Relaxed surfaces of Bi2SO5 (P1)

Miller indices refer to the conventional cell with roughly a = 4.2 Å, b = 4.3 Å, c = 7.2 Å, alpha = 106.4°, beta = 99.8°, gamma = 90.8°. A slab's termination, or an adsorbate's site, needn't be the most stable one. Unless it was free, the lattice is the bulk crystal's, which may come from another functional.

A (101) slab (16 Bi, 40 O and 8 S atoms), relaxed in r2SCAN with the first 26 atoms held:
64
Lattice="8.4861 0 0 -1.7177 8.536 0 0 0 27.2893" pbc="T T F"
O -0.295 2.215 11.391
O 3.948 2.215 11.391
Bi 2.196 3.335 11.988
Bi 6.439 3.335 11.988
Bi 4.076 0.069 12.285
Bi 8.319 0.069 12.285
O 1.247 6.098 12.311
O 5.49 6.098 12.311
S -0.248 6.017 12.39
S 3.995 6.017 12.39
O 1.727 0.826 13.061
O 5.97 0.826 13.061
O -0.562 5.208 13.645
O 3.681 5.208 13.645
O 3.461 2.393 14.463
O 7.704 2.393 14.463
O 2.087 8.114 14.598
O 6.33 8.114 14.598
Bi 2.053 0.699 15.195
Bi 6.296 0.699 15.195
O 1.105 3.461 15.519
O 5.348 3.461 15.519
Bi 2.215 5.969 15.492
Bi 6.458 5.969 15.492
S -0.391 3.381 15.598
S 3.852 3.381 15.598
O 3.29 7.139 7.295
O 5.744 7.195 7.484
O 1.881 0.804 8.032
S 4.48 7.857 7.957
O -0.409 4.222 8.179
O 0.054 6.9 8.326
O 4.241 4.501 8.47
Bi 6.608 5.453 8.958
Bi 2.649 5.799 9.001
S 0.212 8.219 8.979
Bi -0.042 2.381 9.115
Bi 4.115 2.485 9.156
O 4.279 7.328 9.45
O 1.527 8.226 9.683
O 1.938 3.186 9.816
O 6.135 3.155 9.873
O -0.887 8.374 9.98
O -0.627 5.032 11.215
O 3.587 5.044 11.21
O -0.04 6.797 16.096
O 4.182 6.793 16.12
O 7.784 2.438 16.814
O 3.484 2.603 16.833
O 1.611 8.49 17.386
O 2.182 5.625 17.656
O 6.45 5.889 17.652
O 5.519 0.873 18.022
Bi -0.026 6.637 18.288
Bi 4.189 6.492 18.446
O 0.293 0.298 18.585
S 4.102 0.61 18.567
Bi 6.849 3.157 18.701
Bi 2.231 3.552 18.684
O 0.061 4.427 18.891
O 3.915 4.569 19.394
O 2.54 7.971 19.531
S -0.054 1.117 19.831
O 1.144 1.905 20.325
